Relaxed surfaces of CrNbMo2O10 (Pmc21)

Miller indices refer to the conventional cell with roughly a = 5.6 Å, b = 7.0 Å, c = 12.1 Å. A slab's termination, or an adsorbate's site, needn't be the most stable one. Unless it was free, the lattice is the bulk crystal's, which may come from another functional.

A (110) slab (8 Cr, 16 Mo, 8 Nb and 80 O atoms), relaxed in r2SCAN+U with the first 52 atoms held:
112
Lattice="12.0808 0 0 0 17.9871 0 0 0 25.0341" pbc="T T F"
O 11.103 1.395 9.376
O 7.005 5.862 9.353
O 11.103 10.388 9.376
O 7.005 14.856 9.353
Cr 11.387 6.017 9.476
Cr 11.387 15.01 9.476
Nb 6.631 1.67 9.595
Nb 6.631 10.664 9.595
O 10.637 4.195 9.776
O 7.525 8.666 9.753
O 10.637 13.189 9.776
O 7.525 17.66 9.753
O 8.476 2.338 10.126
O 9.669 6.77 10.074
O 8.476 11.332 10.126
O 9.669 15.764 10.074
Mo 10.223 2.599 10.333
Mo 7.936 7.036 10.285
Mo 10.223 11.593 10.333
Mo 7.936 16.03 10.285
O 1.485 0.664 10.54
O 4.597 5.132 10.52
O 1.485 9.657 10.54
O 4.597 14.126 10.52
O 6.027 1.533 11.279
O 12.067 6.017 11.255
O 6.027 10.527 11.279
O 12.067 15.011 11.255
O 10.637 2.418 12.014
O 7.525 6.886 11.994
O 10.637 11.411 12.014
O 7.525 15.88 11.994
Mo 1.895 0.514 12.249
Mo 4.182 4.951 12.201
Mo 1.895 9.508 12.249
Mo 4.182 13.944 12.201
O 2.435 5.212 12.408
O 2.435 14.206 12.408
O 3.628 0.78 12.46
O 3.628 9.774 12.46
O 4.597 3.355 12.758
O 1.485 7.877 12.781
O 4.597 12.348 12.758
O 1.485 16.871 12.781
Nb 0.591 5.88 12.939
Nb 0.591 14.873 12.939
Cr 5.347 1.533 13.058
Cr 5.347 10.527 13.058
O 0.964 1.688 13.181
O 5.062 6.155 13.158
O 0.964 10.682 13.181
O 5.062 15.149 13.158
O 4.498 8.501 6.009
O 4.498 17.496 6.01
O 1.589 4.07 6.19
O 1.59 13.062 6.185
O 0.006 0.495 6.815
O 0.009 9.491 6.814
Mo 4.271 8.414 7.669
Mo 4.271 17.409 7.67
Mo 1.904 3.964 7.84
Mo 1.904 12.959 7.835
O 3.68 4.291 8.096
O 2.553 8.705 8.052
O 3.679 13.289 8.092
O 2.553 17.701 8.052
O 4.744 6.791 8.213
O 4.746 15.787 8.215
Nb 0.614 0.343 8.396
O 1.496 2.315 8.387
Nb 0.615 9.337 8.395
O 1.499 11.309 8.384
O 5.372 0.676 8.466
O 5.374 9.667 8.464
O 0.833 5.134 8.695
O 0.83 14.128 8.688
Cr 5.287 5.023 8.789
Cr 5.286 14.017 8.789
O 11.992 7.673 8.906
O 11.995 16.666 8.909
O 6.108 3.291 8.985
O 6.106 12.284 8.985
O 0.065 4.26 13.548
O 0.066 13.253 13.549
O 5.954 8.87 13.624
O 5.952 17.864 13.627
Cr 11.326 2.527 13.745
Cr 11.326 11.52 13.745
O 6.872 2.416 13.842
O 6.867 11.409 13.851
O 7.54 5.235 14.143
O 11.413 6.875 14.069
Nb 6.655 7.206 14.137
O 7.54 14.229 14.143
O 11.414 15.87 14.069
Nb 6.656 16.2 14.137
O 10.787 0.758 14.324
O 10.788 9.752 14.324
O 9.72 3.256 14.444
O 9.719 12.249 14.439
O 8.594 7.839 14.478
O 8.594 16.832 14.477
Mo 7.944 3.586 14.695
Mo 7.944 12.581 14.697
Mo 10.311 8.129 14.865
Mo 10.311 17.123 14.865
O 6.049 7.052 15.718
O 6.053 16.045 15.718
O 7.626 3.487 16.345
O 7.633 12.484 16.349
O 10.534 8.038 16.525
O 10.534 17.031 16.525

A (110) slab with OH added as an adsorbate (8 Cr, 1 H, 16 Mo, 8 Nb and 81 O atoms, net moment 1 μB), relaxed in r2SCAN+U with the first 30 atoms held:
114
Lattice="12.0808 0 0 0 17.9871 0 0 0 25.0341" pbc="T T F"
O 4.498 8.501 6.009
O 4.498 17.496 6.01
O 1.589 4.07 6.19
O 1.59 13.062 6.185
O 0.006 0.495 6.815
O 0.009 9.491 6.814
Mo 4.271 8.414 7.669
Mo 4.271 17.409 7.67
Mo 1.904 3.964 7.84
Mo 1.904 12.959 7.835
O 3.68 4.291 8.096
O 2.553 8.705 8.052
O 3.679 13.289 8.092
O 2.553 17.701 8.052
O 4.744 6.791 8.213
O 4.746 15.787 8.215
Nb 0.614 0.343 8.396
O 1.496 2.315 8.387
Nb 0.615 9.337 8.395
O 1.499 11.309 8.384
O 5.372 0.676 8.466
O 5.374 9.667 8.464
O 0.833 5.134 8.695
O 0.83 14.128 8.688
Cr 5.287 5.023 8.789
Cr 5.286 14.017 8.789
O 11.992 7.673 8.906
O 11.995 16.666 8.909
O 6.108 3.291 8.985
O 6.106 12.284 8.985
O 6.983 5.905 9.231
O 6.991 14.887 9.219
O 11.139 10.395 9.346
O 11.171 1.393 9.392
O 10.521 4.209 9.419
Cr 11.391 6.019 9.412
O 10.501 13.202 9.354
Cr 11.394 15.021 9.411
O 7.612 8.801 9.482
O 7.606 17.782 9.474
Nb 6.6 1.66 9.614
Nb 6.587 10.651 9.612
O 9.644 6.766 9.865
O 9.645 15.757 9.879
O 8.482 2.265 10.014
O 8.477 11.277 9.99
Mo 7.933 7.139 10.092
Mo 10.218 11.665 10.122
Mo 7.93 16.125 10.088
Mo 10.232 2.657 10.175
O 4.591 5.1 10.564
O 4.613 14.082 10.566
O 1.589 0.46 10.682
O 1.535 9.523 10.714
O 5.877 1.548 11.233
O 11.933 5.941 11.211
O 5.872 10.541 11.234
O 11.911 14.833 11.211
O 10.693 2.748 11.85
O 7.521 7.105 11.768
O 10.697 11.76 11.812
O 7.501 16.088 11.761
Mo 4.159 4.971 12.269
Mo 4.157 13.953 12.264
Mo 1.896 0.43 12.379
Mo 1.882 9.45 12.402
O 2.404 5.299 12.512
O 2.407 14.286 12.466
O 3.597 0.789 12.703
O 3.591 9.776 12.707
Nb 0.506 5.924 12.849
O 4.539 3.38 12.875
O 4.521 12.358 12.879
Nb 0.501 14.911 12.85
Cr 5.387 1.518 13.033
O 1.464 7.786 12.977
Cr 5.391 10.518 13.036
O 1.484 16.762 12.988
O 0.907 1.683 13.144
O 5.058 6.181 13.149
O 0.918 10.695 13.232
O 5.05 15.157 13.163
O 0.026 4.275 13.504
O 10.519 0.847 13.644
O 6.001 8.882 13.59
Cr 11.295 11.61 13.59
O 0.086 13.323 13.633
O 5.98 17.866 13.585
O 6.954 2.429 13.682
O 6.958 11.438 13.667
Cr 11.364 2.593 13.783
O 10.601 9.791 13.836
O 11.207 15.933 13.83
O 7.54 5.291 13.938
O 11.254 6.885 13.923
O 7.563 14.288 13.943
Nb 6.657 7.207 14.111
Nb 6.644 16.194 14.104
O 9.713 3.339 14.353
O 9.724 12.309 14.38
Mo 7.943 3.65 14.546
O 8.542 7.86 14.519
O 8.518 16.892 14.486
Mo 10.244 17.316 14.543
Mo 7.951 12.644 14.554
Mo 10.272 8.256 14.662
O 11.889 2.334 15.43
O 6.039 7.043 15.683
O 6.048 16.032 15.685
H 11.21 2.611 16.064
O 10.709 17.564 16.138
O 7.574 3.573 16.188
O 7.558 12.568 16.188
O 10.691 8.413 16.282

A (110) slab with O added as an adsorbate (8 Cr, 16 Mo, 8 Nb and 81 O atoms), relaxed in r2SCAN+U with the first 30 atoms held:
113
Lattice="12.0808 0 0 0 17.9871 0 0 0 25.0341" pbc="T T F"
O 4.498 8.501 6.009
O 4.498 17.496 6.01
O 1.589 4.07 6.19
O 1.59 13.062 6.185
O 0.006 0.495 6.815
O 0.009 9.491 6.814
Mo 4.271 8.414 7.669
Mo 4.271 17.409 7.67
Mo 1.904 3.964 7.84
Mo 1.904 12.959 7.835
O 3.68 4.291 8.096
O 2.553 8.705 8.052
O 3.679 13.289 8.092
O 2.553 17.701 8.052
O 4.744 6.791 8.213
O 4.746 15.787 8.215
Nb 0.614 0.343 8.396
O 1.496 2.315 8.387
Nb 0.615 9.337 8.395
O 1.499 11.309 8.384
O 5.372 0.676 8.466
O 5.374 9.667 8.464
O 0.833 5.134 8.695
O 0.83 14.128 8.688
Cr 5.287 5.023 8.789
Cr 5.286 14.017 8.789
O 11.992 7.673 8.906
O 11.995 16.666 8.909
O 6.108 3.291 8.985
O 6.106 12.284 8.985
O 6.987 14.905 9.225
O 6.979 5.906 9.302
O 11.129 10.397 9.314
O 11.15 1.409 9.362
O 10.504 4.218 9.353
Cr 11.401 6.031 9.434
O 10.502 13.21 9.366
Cr 11.396 15.016 9.419
O 7.627 8.775 9.496
O 7.627 17.803 9.457
Nb 6.598 1.653 9.602
Nb 6.594 10.655 9.61
O 9.65 15.762 9.875
O 8.485 2.293 9.99
O 9.643 6.754 9.968
O 8.491 11.273 10.007
Mo 10.223 2.682 10.127
Mo 10.227 11.661 10.121
Mo 7.938 16.141 10.083
Mo 7.928 7.144 10.159
O 4.61 5.075 10.57
O 4.626 14.071 10.575
O 1.546 0.496 10.709
O 1.444 9.484 10.706
O 5.893 1.529 11.225
O 11.947 5.829 11.224
O 5.864 10.556 11.2
O 11.918 14.848 11.219
O 10.693 2.798 11.82
O 7.471 7.175 11.839
O 10.735 11.734 11.804
O 7.52 16.123 11.756
Mo 4.192 4.936 12.278
Mo 4.178 13.967 12.279
Mo 1.902 0.44 12.397
Mo 1.879 9.419 12.379
O 2.448 5.26 12.507
O 2.431 14.332 12.474
O 3.589 9.772 12.559
O 3.616 0.761 12.688
O 4.575 3.342 12.878
Nb 0.536 5.905 12.866
O 4.511 12.38 12.931
Nb 0.516 14.896 12.858
Cr 5.416 1.473 13.029
O 1.518 7.743 12.982
O 1.47 16.786 13.003
Cr 5.352 10.571 13.091
O 0.953 1.709 13.213
O 5.109 6.135 13.176
O 5.088 15.168 13.161
O 0.931 10.648 13.252
O 7.043 11.468 13.499
O 7.022 2.377 13.639
Cr 11.334 2.592 13.58
O 0.115 4.315 13.645
Cr 11.316 11.587 13.587
O 0.128 13.292 13.605
O 6 17.848 13.62
O 10.623 0.786 13.759
O 5.953 8.855 13.791
O 10.571 9.79 13.827
O 11.242 6.911 13.859
O 7.594 14.302 13.938
O 11.232 15.876 13.885
O 7.619 5.219 13.956
Nb 6.687 16.17 14.142
Nb 6.737 7.036 14.17
O 9.767 3.252 14.435
O 9.762 12.317 14.372
Mo 7.976 12.624 14.491
O 8.551 16.886 14.547
Mo 7.995 3.55 14.57
O 8.539 7.824 14.559
Mo 10.291 17.259 14.632
Mo 10.282 8.25 14.653
O 5.275 9.68 14.748
O 6.128 6.859 15.731
O 6.069 16.001 15.711
O 7.514 12.467 16.1
O 7.558 3.455 16.189
O 10.762 17.449 16.233
O 10.759 8.394 16.257

A (110) slab with O added as an adsorbate (8 Cr, 16 Mo, 8 Nb and 81 O atoms, net moment 2 μB), relaxed in r2SCAN+U with the first 30 atoms held:
113
Lattice="12.0808 0 0 0 17.9871 0 0 0 25.0341" pbc="T T F"
O 4.498 8.501 6.009
O 4.498 17.496 6.01
O 1.589 4.07 6.19
O 1.59 13.062 6.185
O 0.006 0.495 6.815
O 0.009 9.491 6.814
Mo 4.271 8.414 7.669
Mo 4.271 17.409 7.67
Mo 1.904 3.964 7.84
Mo 1.904 12.959 7.835
O 3.68 4.291 8.096
O 2.553 8.705 8.052
O 3.679 13.289 8.092
O 2.553 17.701 8.052
O 4.744 6.791 8.213
O 4.746 15.787 8.215
Nb 0.614 0.343 8.396
O 1.496 2.315 8.387
Nb 0.615 9.337 8.395
O 1.499 11.309 8.384
O 5.372 0.676 8.466
O 5.374 9.667 8.464
O 0.833 5.134 8.695
O 0.83 14.128 8.688
Cr 5.287 5.023 8.789
Cr 5.286 14.017 8.789
O 11.992 7.673 8.906
O 11.995 16.666 8.909
O 6.108 3.291 8.985
O 6.106 12.284 8.985
O 6.984 5.888 9.246
O 6.983 14.9 9.243
O 11.138 1.402 9.349
O 10.5 4.21 9.349
Cr 11.393 6.03 9.408
O 11.168 10.378 9.356
O 10.509 13.215 9.4
Cr 11.389 15.005 9.416
O 7.591 8.778 9.489
O 7.606 17.794 9.495
Nb 6.583 1.659 9.616
Nb 6.598 10.657 9.623
O 9.644 6.763 9.878
O 9.644 15.767 9.88
O 8.475 2.283 9.991
O 8.464 11.245 10.029
Mo 10.215 2.673 10.12
Mo 7.93 7.129 10.105
Mo 10.231 11.647 10.15
Mo 7.933 16.133 10.104
O 4.595 5.09 10.564
O 4.594 14.089 10.564
O 1.536 0.528 10.723
O 1.589 9.49 10.707
O 5.862 1.558 11.237
O 11.914 5.848 11.21
O 5.843 10.544 11.233
O 11.933 14.907 11.216
O 10.693 2.775 11.811
O 7.521 7.1 11.784
O 10.726 11.718 11.791
O 7.52 16.1 11.782
Mo 4.151 4.977 12.266
Mo 4.164 13.975 12.269
Mo 1.877 0.455 12.411
Mo 1.86 9.469 12.405
O 2.407 5.352 12.488
O 2.411 14.303 12.505
O 3.586 0.783 12.72
O 3.557 9.819 12.755
O 4.49 3.375 12.877
Nb 0.49 5.928 12.853
O 4.545 12.389 12.892
Nb 0.507 14.91 12.855
Cr 5.379 1.544 13.039
O 1.444 7.823 13.007
Cr 5.375 10.522 13.034
O 1.456 16.778 12.986
O 5.061 15.197 13.138
O 0.913 1.704 13.237
O 5.077 6.162 13.154
O 0.855 10.743 13.158
Cr 11.288 2.614 13.586
O 0.076 4.338 13.623
O 5.969 8.882 13.58
O 0.066 13.276 13.558
O 6.003 17.899 13.597
O 6.94 2.481 13.661
O 6.963 11.425 13.663
O 10.593 0.797 13.819
O 11.18 6.948 13.816
O 10.576 9.878 13.81
O 7.533 14.278 13.937
O 11.234 15.877 13.903
O 7.589 5.321 13.969
Cr 11.429 11.601 13.994
Nb 6.653 7.218 14.108
Nb 6.65 16.221 14.104
O 9.763 12.36 14.172
O 9.72 3.309 14.382
O 8.516 7.941 14.523
Mo 7.986 12.64 14.487
O 8.534 16.856 14.526
Mo 7.951 3.665 14.56
Mo 10.253 8.31 14.612
Mo 10.268 17.249 14.651
O 11.877 11.476 15.459
O 6.036 7.05 15.679
O 6.028 16.039 15.672
O 7.709 12.531 16.141
O 7.558 3.577 16.193
O 10.73 8.428 16.216
O 10.705 17.409 16.265

A (110) slab with O2H added as an adsorbate (8 Cr, 1 H, 16 Mo, 8 Nb and 82 O atoms, net moment 1 μB), relaxed in r2SCAN+U with the first 30 atoms held:
115
Lattice="12.0808 0 0 0 17.9871 0 0 0 25.0341" pbc="T T F"
O 4.498 8.501 6.009
O 4.498 17.496 6.01
O 1.589 4.07 6.19
O 1.59 13.062 6.185
O 0.006 0.495 6.815
O 0.009 9.491 6.814
Mo 4.271 8.414 7.669
Mo 4.271 17.409 7.67
Mo 1.904 3.964 7.84
Mo 1.904 12.959 7.835
O 3.68 4.291 8.096
O 2.553 8.705 8.052
O 3.679 13.289 8.092
O 2.553 17.701 8.052
O 4.744 6.791 8.213
O 4.746 15.787 8.215
Nb 0.614 0.343 8.396
O 1.496 2.315 8.387
Nb 0.615 9.337 8.395
O 1.499 11.309 8.384
O 5.372 0.676 8.466
O 5.374 9.667 8.464
O 0.833 5.134 8.695
O 0.83 14.128 8.688
Cr 5.287 5.023 8.789
Cr 5.286 14.017 8.789
O 11.992 7.673 8.906
O 11.995 16.666 8.909
O 6.108 3.291 8.985
O 6.106 12.284 8.985
O 6.983 14.898 9.234
O 11.136 1.403 9.344
O 10.488 4.21 9.315
O 6.98 5.903 9.253
Cr 11.387 6.024 9.398
O 11.148 10.392 9.361
O 10.494 13.203 9.359
Cr 11.384 15.012 9.404
O 7.604 8.797 9.494
O 7.601 17.795 9.499
Nb 6.58 1.658 9.619
Nb 6.592 10.655 9.622
O 9.643 6.765 9.875
O 9.64 15.763 9.87
O 8.473 2.284 9.989
O 8.477 11.267 10.042
Mo 10.212 2.68 10.105
Mo 7.932 7.14 10.109
Mo 10.229 11.665 10.146
Mo 7.929 16.131 10.103
O 4.598 5.089 10.56
O 4.606 14.098 10.561
O 1.512 0.519 10.728
O 1.539 9.461 10.699
O 5.854 1.563 11.237
O 11.9 5.809 11.194
O 5.85 10.55 11.233
O 11.899 14.861 11.203
O 10.695 2.806 11.793
O 7.53 7.112 11.789
O 10.757 11.785 11.807
O 7.516 16.091 11.778
Mo 4.142 4.978 12.26
Mo 4.139 13.976 12.257
Mo 1.856 0.458 12.417
Mo 1.858 9.418 12.393
O 2.39 14.321 12.447
O 2.39 5.307 12.458
O 3.561 0.81 12.719
O 3.558 9.778 12.71
Nb 0.475 5.911 12.838
Nb 0.482 14.919 12.844
O 4.508 3.389 12.888
O 4.487 12.378 12.873
Cr 5.364 1.542 13.038
O 1.453 7.765 13.005
Cr 5.348 10.522 13.03
O 1.454 16.784 13.007
O 5.035 6.193 13.143
O 0.876 1.696 13.241
O 0.868 10.657 13.189
O 5.021 15.188 13.157
Cr 11.261 2.627 13.578
O 0.077 4.334 13.646
O 5.963 8.886 13.581
O 0.093 13.318 13.603
O 5.967 17.889 13.581
O 6.934 2.454 13.678
O 10.461 9.82 13.655
O 6.884 11.442 13.705
Cr 11.31 11.604 13.695
O 10.524 0.826 13.79
O 11.143 6.933 13.763
O 11.176 15.916 13.832
O 7.518 5.308 13.97
O 7.472 14.306 13.971
Nb 6.618 7.22 14.127
Nb 6.608 16.218 14.131
O 9.649 12.365 14.21
O 9.698 3.346 14.366
Mo 10.22 8.306 14.548
Mo 7.907 12.659 14.538
Mo 7.924 3.663 14.563
O 8.485 7.893 14.584
O 8.489 16.873 14.55
Mo 10.225 17.271 14.62
O 11.678 11.412 15.52
O 5.968 7.06 15.687
O 5.97 16.075 15.698
O 0.895 11.454 15.888
O 10.8 8.534 16.114
O 7.551 3.57 16.202
O 7.632 12.553 16.198
O 10.714 17.418 16.222
H 0.835 11.312 16.853

A (110) slab with O2H added as an adsorbate (8 Cr, 1 H, 16 Mo, 8 Nb and 82 O atoms, net moment 1 μB), relaxed in r2SCAN+U with the first 30 atoms held:
115
Lattice="12.0808 0 0 0 17.9871 0 0 0 25.0341" pbc="T T F"
O 4.498 8.501 6.009
O 4.498 17.496 6.01
O 1.589 4.07 6.19
O 1.59 13.062 6.185
O 0.006 0.495 6.815
O 0.009 9.491 6.814
Mo 4.271 8.414 7.669
Mo 4.271 17.409 7.67
Mo 1.904 3.964 7.84
Mo 1.904 12.959 7.835
O 3.68 4.291 8.096
O 2.553 8.705 8.052
O 3.679 13.289 8.092
O 2.553 17.701 8.052
O 4.744 6.791 8.213
O 4.746 15.787 8.215
Nb 0.614 0.343 8.396
O 1.496 2.315 8.387
Nb 0.615 9.337 8.395
O 1.499 11.309 8.384
O 5.372 0.676 8.466
O 5.374 9.667 8.464
O 0.833 5.134 8.695
O 0.83 14.128 8.688
Cr 5.287 5.023 8.789
Cr 5.286 14.017 8.789
O 11.992 7.673 8.906
O 11.995 16.666 8.909
O 6.108 3.291 8.985
O 6.106 12.284 8.985
O 6.981 5.903 9.244
O 6.982 14.896 9.236
O 11.136 1.403 9.344
O 10.486 4.209 9.312
O 11.132 10.389 9.332
Cr 11.386 6.024 9.396
O 10.497 13.201 9.376
Cr 11.384 15.013 9.403
O 7.604 8.798 9.493
O 7.594 17.792 9.519
Nb 6.578 1.659 9.621
Nb 6.592 10.655 9.624
O 9.641 6.766 9.874
O 9.64 15.763 9.866
O 8.472 2.282 9.987
Mo 10.211 2.681 10.104
Mo 7.93 7.139 10.105
O 8.476 11.269 10.054
Mo 10.23 11.655 10.146
Mo 7.928 16.125 10.11
O 4.603 5.088 10.561
O 4.604 14.098 10.563
O 1.509 0.523 10.728
O 1.515 9.477 10.711
O 5.847 1.571 11.237
O 11.89 5.81 11.195
O 5.852 10.553 11.235
O 11.903 14.877 11.201
O 10.693 2.808 11.792
O 7.521 7.106 11.783
O 10.785 11.742 11.801
O 7.523 16.069 11.787
Mo 4.136 4.976 12.258
Mo 4.136 13.977 12.26
Mo 1.851 0.463 12.418
O 2.381 5.294 12.442
Mo 1.858 9.418 12.401
O 2.386 14.321 12.454
O 3.557 0.816 12.722
O 3.564 9.775 12.698
Nb 0.473 5.913 12.835
Nb 0.478 14.926 12.845
O 4.507 3.392 12.893
O 4.485 12.379 12.876
Cr 5.36 1.543 13.038
O 1.458 7.756 13
Cr 5.348 10.526 13.032
O 1.453 16.789 13.008
O 5.014 6.2 13.146
O 0.868 1.698 13.242
O 0.886 10.65 13.221
O 5.016 15.188 13.162
Cr 11.255 2.632 13.578
O 0.073 4.338 13.646
O 5.962 8.887 13.578
O 0.072 13.321 13.588
O 5.967 17.889 13.567
O 6.931 2.449 13.681
O 10.435 9.815 13.655
O 6.887 11.443 13.712
Cr 11.307 11.607 13.694
O 10.513 0.833 13.794
O 11.144 6.938 13.77
O 11.173 15.924 13.833
O 7.499 5.305 13.965
O 7.452 14.308 14.015
Nb 6.601 7.216 14.122
Nb 6.597 16.223 14.142
O 9.656 12.4 14.171
O 9.691 3.357 14.362
Mo 10.206 8.301 14.547
Mo 7.917 12.656 14.542
Mo 7.917 3.664 14.562
O 8.478 7.879 14.568
O 8.482 16.874 14.556
Mo 10.218 17.276 14.622
O 11.812 11.244 15.47
O 5.964 7.064 15.688
O 5.952 16.106 15.707
O 10.763 8.53 16.128
O 7.548 3.573 16.202
O 7.69 12.511 16.207
O 10.707 17.424 16.224
O 10.854 11.378 16.408
H 11.185 10.801 17.124

A (110) slab with O2H added as an adsorbate (8 Cr, 1 H, 16 Mo, 8 Nb and 82 O atoms, net moment 1 μB), relaxed in r2SCAN+U with the first 30 atoms held:
115
Lattice="12.0808 0 0 0 17.9871 0 0 0 25.0341" pbc="T T F"
O 4.498 8.501 6.009
O 4.498 17.496 6.01
O 1.589 4.07 6.19
O 1.59 13.062 6.185
O 0.006 0.495 6.815
O 0.009 9.491 6.814
Mo 4.271 8.414 7.669
Mo 4.271 17.409 7.67
Mo 1.904 3.964 7.84
Mo 1.904 12.959 7.835
O 3.68 4.291 8.096
O 2.553 8.705 8.052
O 3.679 13.289 8.092
O 2.553 17.701 8.052
O 4.744 6.791 8.213
O 4.746 15.787 8.215
Nb 0.614 0.343 8.396
O 1.496 2.315 8.387
Nb 0.615 9.337 8.395
O 1.499 11.309 8.384
O 5.372 0.676 8.466
O 5.374 9.667 8.464
O 0.833 5.134 8.695
O 0.83 14.128 8.688
Cr 5.287 5.023 8.789
Cr 5.286 14.017 8.789
O 11.992 7.673 8.906
O 11.995 16.666 8.909
O 6.108 3.291 8.985
O 6.106 12.284 8.985
O 6.984 5.906 9.236
O 6.986 14.887 9.238
O 11.141 10.396 9.347
O 10.498 13.204 9.339
O 11.194 1.4 9.433
O 10.518 4.206 9.387
Cr 11.396 6.022 9.418
Cr 11.393 15.019 9.412
O 7.612 8.801 9.484
O 7.599 17.779 9.489
Nb 6.593 1.658 9.609
Nb 6.587 10.651 9.613
O 8.485 2.263 9.949
O 9.644 6.764 9.875
O 9.646 15.757 9.879
O 8.477 11.278 9.986
Mo 7.933 7.14 10.097
Mo 10.217 11.67 10.115
Mo 7.932 16.124 10.103
Mo 10.219 2.669 10.158
O 4.603 5.086 10.561
O 4.61 14.085 10.562
O 1.626 0.434 10.667
O 1.529 9.512 10.723
O 5.88 1.554 11.233
O 11.929 5.892 11.213
O 5.876 10.544 11.237
O 11.908 14.832 11.212
O 7.518 7.11 11.774
O 10.697 11.781 11.804
O 7.518 16.092 11.779
O 10.591 2.807 11.862
Mo 4.169 4.968 12.266
Mo 4.164 13.969 12.264
Mo 1.904 0.423 12.369
Mo 1.883 9.454 12.411
O 2.423 5.307 12.488
O 2.413 14.291 12.466
O 3.598 0.796 12.723
O 3.589 9.812 12.71
O 4.55 3.381 12.889
Nb 0.513 5.928 12.857
O 4.544 12.382 12.89
Nb 0.502 14.909 12.852
Cr 5.392 1.519 13.033
O 1.499 7.793 13.003
Cr 5.39 10.534 13.04
O 1.486 16.763 12.99
O 0.882 1.675 13.095
O 5.073 6.184 13.137
O 5.049 15.19 13.147
O 0.899 10.685 13.239
O 6.994 2.433 13.648
O 0.081 4.336 13.594
O 5.985 8.892 13.6
Cr 11.286 11.62 13.584
O 0.105 13.317 13.63
O 5.998 17.88 13.599
Cr 11.324 2.589 13.664
O 6.969 11.43 13.673
O 10.529 0.801 13.789
O 10.554 9.824 13.816
O 11.213 15.905 13.849
O 7.563 5.281 13.915
O 11.237 6.938 13.874
O 7.53 14.286 13.955
Nb 6.653 7.221 14.098
Nb 6.643 16.199 14.128
O 9.725 12.345 14.373
O 8.529 7.861 14.525
O 9.732 3.332 14.564
Mo 7.915 3.658 14.565
Mo 10.259 8.281 14.642
Mo 7.948 12.648 14.56
O 8.515 16.85 14.563
Mo 10.251 17.255 14.634
O 12.038 2.398 15.583
O 6.041 7.016 15.667
O 6.002 16.034 15.691
H 10.414 3.188 15.913
O 7.425 3.611 16.174
O 7.566 12.56 16.196
O 10.732 17.43 16.236
O 10.708 8.432 16.255
O 11.224 2.881 16.491

A (110) slab with O2H added as an adsorbate (8 Cr, 1 H, 16 Mo, 8 Nb and 82 O atoms, net moment 1 μB), relaxed in r2SCAN+U with the first 30 atoms held:
115
Lattice="12.0808 0 0 0 17.9871 0 0 0 25.0341" pbc="T T F"
O 4.498 8.501 6.009
O 4.498 17.496 6.01
O 1.589 4.07 6.19
O 1.59 13.062 6.185
O 0.006 0.495 6.815
O 0.009 9.491 6.814
Mo 4.271 8.414 7.669
Mo 4.271 17.409 7.67
Mo 1.904 3.964 7.84
Mo 1.904 12.959 7.835
O 3.68 4.291 8.096
O 2.553 8.705 8.052
O 3.679 13.289 8.092
O 2.553 17.701 8.052
O 4.744 6.791 8.213
O 4.746 15.787 8.215
Nb 0.614 0.343 8.396
O 1.496 2.315 8.387
Nb 0.615 9.337 8.395
O 1.499 11.309 8.384
O 5.372 0.676 8.466
O 5.374 9.667 8.464
O 0.833 5.134 8.695
O 0.83 14.128 8.688
Cr 5.287 5.023 8.789
Cr 5.286 14.017 8.789
O 11.992 7.673 8.906
O 11.995 16.666 8.909
O 6.108 3.291 8.985
O 6.106 12.284 8.985
O 6.983 5.906 9.238
O 6.986 14.889 9.239
O 11.14 10.397 9.345
O 10.494 13.204 9.33
O 11.191 1.398 9.436
O 10.52 4.204 9.406
Cr 11.395 6.022 9.418
Cr 11.391 15.018 9.406
O 7.612 8.8 9.482
O 7.601 17.782 9.489
Nb 6.594 1.658 9.611
Nb 6.586 10.652 9.613
O 9.643 6.764 9.874
O 9.645 15.757 9.879
O 8.484 2.265 9.979
O 8.477 11.277 9.987
Mo 7.933 7.141 10.097
Mo 10.217 11.672 10.112
Mo 7.932 16.126 10.104
Mo 10.223 2.666 10.177
O 4.598 5.084 10.56
O 4.61 14.083 10.561
O 1.615 0.442 10.682
O 1.526 9.514 10.721
O 5.871 1.549 11.231
O 11.933 5.905 11.211
O 5.875 10.542 11.237
O 11.909 14.817 11.203
O 7.518 7.113 11.774
O 10.699 11.788 11.8
O 7.519 16.092 11.78
O 10.619 2.798 11.876
Mo 4.165 4.965 12.266
Mo 4.16 13.965 12.262
Mo 1.899 0.417 12.382
Mo 1.88 9.456 12.409
O 2.419 5.304 12.494
O 2.408 14.281 12.458
O 3.594 0.792 12.729
O 3.586 9.811 12.709
Nb 0.498 14.904 12.844
O 4.546 3.377 12.888
Nb 0.509 5.927 12.858
O 4.543 12.379 12.89
Cr 5.39 1.518 13.033
O 1.495 7.796 13.001
Cr 5.387 10.53 13.039
O 1.489 16.751 12.991
O 0.878 1.659 13.131
O 5.072 6.179 13.136
O 5.039 15.19 13.146
O 0.896 10.688 13.237
O 6.992 2.431 13.641
O 0.065 4.333 13.579
O 5.982 8.888 13.6
Cr 11.283 11.621 13.581
O 0.1 13.32 13.637
O 5.993 17.878 13.6
O 10.488 0.801 13.73
Cr 11.328 2.577 13.705
O 6.966 11.426 13.673
O 10.551 9.822 13.807
O 11.194 15.911 13.813
O 7.564 5.28 13.912
O 11.234 6.934 13.878
O 7.52 14.284 13.958
Nb 6.651 7.218 14.096
Nb 6.631 16.195 14.131
O 9.72 12.344 14.368
O 8.526 7.862 14.522
O 9.728 3.333 14.557
Mo 7.914 3.655 14.559
Mo 10.256 8.282 14.639
Mo 7.944 12.645 14.559
O 8.503 16.846 14.574
Mo 10.237 17.262 14.599
O 11.996 2.377 15.514
O 6.04 7.013 15.666
O 5.988 16.031 15.692
H 10.432 3.222 15.949
O 7.426 3.607 16.169
O 7.565 12.553 16.196
O 10.754 17.467 16.186
O 10.704 8.44 16.251
O 11.248 2.885 16.476
